Relaxed structures from a DFT study of these cases:
- MoCl5 adsorbed on a full inhibitor layer of thiophene (bound by thiophene → C4H4S*; 2.6 per nm²) on bare Mo(110)
- the reaction MoCl5 → MoCl4* + Cl* at a full inhibitor layer of thiophene (bound by thiophene → C4H4S*; 2.6 per nm²) on bare Mo(110)
- MoCl5 adsorbed on a full inhibitor layer of thiophene (bound by thiophene → C4H4S*; 2.6 per nm²), less one molecule per cell, on bare Mo(110)
- the reaction MoCl5 → MoCl4* + Cl* at a full inhibitor layer of thiophene (bound by thiophene → C4H4S*; 2.6 per nm²), less one molecule per cell, on bare Mo(110)

They can include metastable forms and reference structures, such as a clean host or a free molecule. Learned potentials proposed many of the starting structures, and made any amorphous part.

A slab (C12Cl5H12Mo89S3), relaxed in r2SCAN+rVV10 with the first 44 atoms held:
121
Lattice="12.9631 0 0 -6.1003 11.8623 0 0 0 25" pbc="T T F"
Mo 6.482 0 6
Mo 9.15 0.539 6
Mo 11.819 1.078 6
Mo 1.525 1.618 6
Mo 4.194 2.157 6
Mo 6.863 2.696 6
Mo 9.532 3.235 6
Mo -0.762 3.774 6
Mo 1.906 4.314 6
Mo 4.575 4.853 6
Mo 7.244 5.392 6
Mo -3.05 5.931 6
Mo -0.381 6.47 6
Mo 2.288 7.01 6
Mo 4.957 7.549 6
Mo 7.625 8.088 6
Mo -2.669 8.627 6
Mo 0 9.166 6
Mo 2.669 9.706 6
Mo 5.338 10.245 6
Mo -4.957 10.784 6
Mo -2.288 11.323 6
Mo 0 0 8.223
Mo 2.669 0.539 8.223
Mo 5.338 1.078 8.223
Mo 8.007 1.618 8.223
Mo 10.676 2.157 8.223
Mo 0.381 2.696 8.223
Mo 3.05 3.235 8.223
Mo 5.719 3.774 8.223
Mo 8.388 4.314 8.223
Mo -1.906 4.853 8.223
Mo 0.763 5.392 8.223
Mo 3.431 5.931 8.223
Mo 6.1 6.47 8.223
Mo 8.769 7.01 8.223
Mo -1.525 7.549 8.223
Mo 1.144 8.088 8.223
Mo 3.813 8.627 8.223
Mo 6.482 9.166 8.223
Mo -3.813 9.706 8.223
Mo -1.144 10.245 8.223
Mo 1.525 10.784 8.223
Mo 4.194 11.323 8.223
Mo 9.136 0.552 10.418
Mo 1.505 1.627 10.421
Mo 9.525 3.236 10.433
Mo 4.571 4.857 10.429
Mo 9.908 5.926 10.449
Mo 2.312 7.011 10.449
Mo -2.64 8.629 10.418
Mo -0.001 9.164 10.401
Mo -4.949 10.786 10.428
Mo -2.292 11.32 10.434
Mo 11.823 1.069 10.485
Mo 4.183 2.162 10.483
Mo 6.867 2.687 10.477
Mo -0.782 3.764 10.512
Mo 1.894 4.296 10.467
Mo 7.239 5.366 10.491
Mo -0.375 6.47 10.466
Mo 4.964 7.544 10.455
Mo 7.601 8.091 10.457
Mo 2.661 9.718 10.485
Mo 5.331 10.246 10.471
Mo 0.352 11.855 10.458
Mo 8.828 7.082 12.527
Mo 12.891 0.042 12.585
Mo 2.584 0.568 12.602
Mo 7.932 1.637 12.594
Mo 0.793 5.428 12.577
Mo 3.398 5.914 12.597
Mo -1.56 7.558 12.63
Mo 6.509 9.171 12.616
Mo -3.832 9.772 12.588
Mo -1.175 10.192 12.641
Mo 1.561 10.714 12.619
Mo 5.318 0.902 12.682
Mo 10.592 2.089 12.652
Mo 3.1 3.232 12.656
Mo 5.622 3.726 12.697
Mo 8.428 4.332 12.739
Mo -1.912 4.852 12.721
Mo 6.139 6.404 12.699
Mo 1.139 8.108 12.688
Mo 3.897 8.542 12.666
Mo 4.065 11.278 12.729
Mo 0.384 2.712 12.792
C 12.18 1.511 14.147
C 7.262 3.152 14.129
C 2.75 7.397 14.15
H 12.54 0.542 14.601
H 7.578 2.152 14.565
S 0.199 4.364 14.634
S 8.255 5.995 14.567
H 2.902 6.378 14.607
C 2.721 10.556 14.635
C 1.609 9.56 14.703
S 4.421 9.967 14.7
Mo -2.683 11.239 14.686
Cl 2.556 1.869 14.785
Cl 7.865 9.704 14.76
C 11.031 1.989 14.868
C 6.132 3.649 14.873
C -1.555 4.541 14.878
C 6.513 6.197 14.863
C 1.764 8.128 14.86
Cl -1.642 8.924 14.865
C 10.621 3.35 14.96
C 5.723 5.013 14.954
Cl 5.534 0.47 15.15
H 0.766 9.951 15.265
H 2.566 11.382 15.331
H 10.439 1.281 15.448
H 5.528 2.952 15.447
H 9.642 3.495 15.406
H 4.75 5.146 15.418
H -1.849 5.373 15.513
H 6.252 7.043 15.492
H 1.11 7.634 15.577
Cl -3.117 11.183 17.019

A slab (C12H12Mo88S3), relaxed in r2SCAN+rVV10 with the first 44 atoms held:
115
Lattice="12.9631 0 0 -6.1003 11.8623 0 0 0 22.5" pbc="T T F"
Mo 6.482 0 6
Mo 9.15 0.539 6
Mo 11.819 1.078 6
Mo 1.525 1.618 6
Mo 4.194 2.157 6
Mo 6.863 2.696 6
Mo 9.532 3.235 6
Mo -0.762 3.774 6
Mo 1.906 4.314 6
Mo 4.575 4.853 6
Mo 7.244 5.392 6
Mo -3.05 5.931 6
Mo -0.381 6.47 6
Mo 2.288 7.01 6
Mo 4.957 7.549 6
Mo 7.625 8.088 6
Mo -2.669 8.627 6
Mo 0 9.166 6
Mo 2.669 9.706 6
Mo 5.338 10.245 6
Mo -4.957 10.784 6
Mo -2.288 11.323 6
Mo 0 0 8.223
Mo 2.669 0.539 8.223
Mo 5.338 1.078 8.223
Mo 8.007 1.618 8.223
Mo 10.676 2.157 8.223
Mo 0.381 2.696 8.223
Mo 3.05 3.235 8.223
Mo 5.719 3.774 8.223
Mo 8.388 4.314 8.223
Mo -1.906 4.853 8.223
Mo 0.763 5.392 8.223
Mo 3.431 5.931 8.223
Mo 6.1 6.47 8.223
Mo 8.769 7.01 8.223
Mo -1.525 7.549 8.223
Mo 1.144 8.088 8.223
Mo 3.813 8.627 8.223
Mo 6.482 9.166 8.223
Mo -3.813 9.706 8.223
Mo -1.144 10.245 8.223
Mo 1.525 10.784 8.223
Mo 4.194 11.323 8.223
Mo 6.467 0.018 10.447
Mo 9.152 0.55 10.426
Mo 1.515 1.597 10.444
Mo 9.52 3.23 10.422
Mo 4.574 4.87 10.42
Mo 9.888 5.923 10.449
Mo -0.387 6.498 10.434
Mo 4.947 7.534 10.449
Mo -2.668 8.636 10.43
Mo -0.016 9.187 10.426
Mo -4.947 10.772 10.428
Mo 11.818 1.065 10.482
Mo 4.197 2.172 10.472
Mo 6.884 2.7 10.458
Mo -0.778 3.773 10.493
Mo 1.901 4.316 10.458
Mo 7.239 5.373 10.505
Mo 2.279 7.003 10.491
Mo 7.604 8.084 10.48
Mo 2.658 9.707 10.492
Mo 5.34 10.245 10.468
Mo -2.291 11.326 10.45
Mo 12.951 0.018 12.644
Mo 2.685 0.511 12.562
Mo 5.304 0.99 12.576
Mo 7.98 1.633 12.603
Mo 3.074 3.215 12.566
Mo -1.871 4.799 12.625
Mo 3.41 5.938 12.598
Mo 8.86 7.081 12.593
Mo -1.488 7.566 12.562
Mo 6.525 9.207 12.568
Mo -3.816 9.726 12.583
Mo -1.168 10.22 12.58
Mo 10.645 2.117 12.719
Mo 0.471 2.631 12.697
Mo 5.629 3.751 12.687
Mo 8.396 4.303 12.722
Mo 0.679 5.327 12.727
Mo 6.135 6.404 12.703
Mo 3.904 8.559 12.664
Mo 1.549 10.726 12.653
Mo 4.083 11.272 12.717
Mo 1.088 8.085 12.768
C 7.231 3.062 14.121
C -0.663 1.489 14.17
C 2.791 7.416 14.16
H 7.529 2.045 14.549
S 8.287 5.919 14.596
H 2.98 6.405 14.618
C 2.753 10.558 14.641
H 12.525 0.493 14.651
C -1.846 3.631 14.738
S 0.963 4.06 14.723
C -0.752 4.636 14.653
C 1.635 9.565 14.729
S 4.467 9.966 14.689
C 11.292 2.2 14.876
C 6.115 3.567 14.882
C 6.533 6.116 14.87
C 1.808 8.131 14.892
C 5.741 4.935 14.996
H 10.26 4.006 15.292
H -0.908 5.486 15.316
H 0.8 9.951 15.31
H 2.622 11.39 15.332
H 5.489 2.866 15.433
H 4.772 5.084 15.467
H 6.266 6.965 15.494
H 10.663 1.691 15.605
H 1.199 7.634 15.645

A slab (C12H12Mo88S3), relaxed in r2SCAN+rVV10 with the first 44 atoms held:
115
Lattice="12.9631 0 0 -6.1003 11.8623 0 0 0 22.5" pbc="T T F"
Mo 6.482 0 6
Mo 9.15 0.539 6
Mo 11.819 1.078 6
Mo 1.525 1.618 6
Mo 4.194 2.157 6
Mo 6.863 2.696 6
Mo 9.532 3.235 6
Mo -0.762 3.774 6
Mo 1.906 4.314 6
Mo 4.575 4.853 6
Mo 7.244 5.392 6
Mo -3.05 5.931 6
Mo -0.381 6.47 6
Mo 2.288 7.01 6
Mo 4.957 7.549 6
Mo 7.625 8.088 6
Mo -2.669 8.627 6
Mo 0 9.166 6
Mo 2.669 9.706 6
Mo 5.338 10.245 6
Mo -4.957 10.784 6
Mo -2.288 11.323 6
Mo 0 0 8.223
Mo 2.669 0.539 8.223
Mo 5.338 1.078 8.223
Mo 8.007 1.618 8.223
Mo 10.676 2.157 8.223
Mo 0.381 2.696 8.223
Mo 3.05 3.235 8.223
Mo 5.719 3.774 8.223
Mo 8.388 4.314 8.223
Mo -1.906 4.853 8.223
Mo 0.763 5.392 8.223
Mo 3.431 5.931 8.223
Mo 6.1 6.47 8.223
Mo 8.769 7.01 8.223
Mo -1.525 7.549 8.223
Mo 1.144 8.088 8.223
Mo 3.813 8.627 8.223
Mo 6.482 9.166 8.223
Mo -3.813 9.706 8.223
Mo -1.144 10.245 8.223
Mo 1.525 10.784 8.223
Mo 4.194 11.323 8.223
Mo 6.471 0.02 10.448
Mo 9.147 0.559 10.435
Mo 1.526 1.597 10.444
Mo 9.527 3.235 10.435
Mo 4.565 4.865 10.409
Mo -0.387 6.497 10.44
Mo 4.933 7.544 10.431
Mo 7.596 8.111 10.431
Mo -0.022 9.183 10.431
Mo -4.943 10.773 10.423
Mo 11.818 1.065 10.478
Mo 4.208 2.175 10.481
Mo 6.883 2.71 10.473
Mo -0.773 3.774 10.495
Mo 1.905 4.316 10.454
Mo 7.237 5.393 10.493
Mo 9.89 5.942 10.457
Mo 2.278 7.005 10.493
Mo -2.682 8.611 10.465
Mo 2.653 9.706 10.492
Mo 5.334 10.251 10.465
Mo -2.287 11.322 10.455
Mo 6.532 9.207 12.547
Mo 2.695 0.502 12.56
Mo 5.312 1.004 12.571
Mo 7.985 1.649 12.623
Mo 3.121 3.237 12.577
Mo 8.45 4.279 12.65
Mo -1.831 4.776 12.629
Mo 3.399 5.947 12.601
Mo 6.166 6.414 12.599
Mo -1.459 7.567 12.578
Mo -3.809 9.689 12.576
Mo -1.163 10.229 12.587
Mo 1.55 10.732 12.649
Mo -6.085 11.861 12.625
Mo 10.685 2.095 12.738
Mo 0.493 2.614 12.671
Mo 0.699 5.315 12.723
Mo 8.748 7.022 12.706
Mo 3.907 8.551 12.653
Mo 4.081 11.27 12.721
Mo 5.646 3.812 12.755
Mo 1.075 8.088 12.78
C -0.596 1.44 14.158
C 7.319 3.121 14.155
C 2.785 7.414 14.162
H 12.593 0.437 14.629
H 7.526 2.114 14.628
C -0.658 4.594 14.644
C 7.18 6.303 14.645
H 2.985 6.411 14.633
C 2.757 10.56 14.637
S 1.066 4.015 14.691
C 6.124 5.263 14.737
S 8.887 5.771 14.707
C 1.633 9.57 14.722
S 4.466 9.958 14.683
C -1.739 3.578 14.757
C 11.388 2.153 14.891
C 6.327 3.836 14.888
C 1.807 8.137 14.895
H 10.384 3.947 15.338
H -0.802 5.431 15.327
H 5.253 5.62 15.279
H 6.993 7.159 15.29
H 0.802 9.96 15.307
H 2.632 11.387 15.335
H 10.764 1.647 15.627
H 5.698 3.325 15.615
H 1.204 7.647 15.658

A slab (C12Cl5H12Mo89S3), relaxed in r2SCAN+rVV10 with the first 44 atoms held:
121
Lattice="12.9631 0 0 -6.1003 11.8623 0 0 0 25" pbc="T T F"
Mo 6.482 0 6
Mo 9.15 0.539 6
Mo 11.819 1.078 6
Mo 1.525 1.618 6
Mo 4.194 2.157 6
Mo 6.863 2.696 6
Mo 9.532 3.235 6
Mo -0.762 3.774 6
Mo 1.906 4.314 6
Mo 4.575 4.853 6
Mo 7.244 5.392 6
Mo -3.05 5.931 6
Mo -0.381 6.47 6
Mo 2.288 7.01 6
Mo 4.957 7.549 6
Mo 7.625 8.088 6
Mo -2.669 8.627 6
Mo 0 9.166 6
Mo 2.669 9.706 6
Mo 5.338 10.245 6
Mo -4.957 10.784 6
Mo -2.288 11.323 6
Mo 0 0 8.223
Mo 2.669 0.539 8.223
Mo 5.338 1.078 8.223
Mo 8.007 1.618 8.223
Mo 10.676 2.157 8.223
Mo 0.381 2.696 8.223
Mo 3.05 3.235 8.223
Mo 5.719 3.774 8.223
Mo 8.388 4.314 8.223
Mo -1.906 4.853 8.223
Mo 0.763 5.392 8.223
Mo 3.431 5.931 8.223
Mo 6.1 6.47 8.223
Mo 8.769 7.01 8.223
Mo -1.525 7.549 8.223
Mo 1.144 8.088 8.223
Mo 3.813 8.627 8.223
Mo 6.482 9.166 8.223
Mo -3.813 9.706 8.223
Mo -1.144 10.245 8.223
Mo 1.525 10.784 8.223
Mo 4.194 11.323 8.223
Mo 9.138 0.553 10.412
Mo 1.505 1.626 10.414
Mo 9.537 3.239 10.434
Mo 4.567 4.855 10.413
Mo 2.305 7.009 10.449
Mo 4.954 7.539 10.44
Mo -0.005 9.163 10.403
Mo 5.321 10.251 10.446
Mo -4.952 10.784 10.435
Mo -2.282 11.33 10.432
Mo 11.824 1.066 10.478
Mo 4.19 2.165 10.474
Mo 6.875 2.692 10.463
Mo -0.78 3.765 10.509
Mo 1.891 4.295 10.463
Mo 7.25 5.382 10.505
Mo 9.905 5.932 10.468
Mo -0.387 6.471 10.469
Mo 7.603 8.089 10.48
Mo -2.667 8.615 10.468
Mo 2.658 9.709 10.477
Mo 0.363 11.855 10.451
Mo 12.896 0.025 12.592
Mo 2.603 0.56 12.603
Mo 7.968 1.622 12.586
Mo 3.11 3.234 12.636
Mo 0.782 5.424 12.577
Mo 3.4 5.899 12.597
Mo 3.905 8.531 12.647
Mo 6.486 9.144 12.592
Mo -3.777 9.835 12.613
Mo -1.145 10.198 12.631
Mo 1.577 10.711 12.615
Mo 5.359 0.922 12.667
Mo 10.615 2.073 12.662
Mo 5.644 3.724 12.686
Mo 8.433 4.331 12.709
Mo -1.901 4.842 12.726
Mo 6.1 6.354 12.665
Mo 8.792 7.053 12.703
Mo -1.55 7.548 12.656
Mo 1.136 8.096 12.691
Mo 4.088 11.259 12.705
Mo 0.392 2.707 12.773
C -0.741 1.48 14.137
C 7.283 3.104 14.104
C 2.755 7.375 14.139
H 7.626 2.118 14.549
Cl 7.985 8.883 14.517
H 12.59 0.496 14.575
S 0.232 4.332 14.629
H 2.906 6.357 14.603
C 2.754 10.545 14.621
S 8.432 5.776 14.708
C 1.645 9.55 14.703
S 4.458 9.946 14.677
Mo -2.554 11.355 14.659
Cl 2.685 1.921 14.794
C 6.68 6.11 14.816
C 11.085 1.943 14.882
C 6.164 3.608 14.855
C -1.52 4.497 14.891
C 5.807 4.983 14.927
C 1.785 8.119 14.858
Cl -1.602 8.982 14.875
C 10.672 3.298 14.996
Cl 5.687 0.445 15.192
H 0.807 9.947 15.267
H 2.607 11.372 15.317
H 10.496 1.223 15.447
H 5.548 2.924 15.429
H 4.847 5.173 15.397
H 6.431 6.968 15.436
H 9.697 3.433 15.453
H -1.808 5.325 15.534
H 1.132 7.632 15.581
Cl -3.773 11.053 16.637
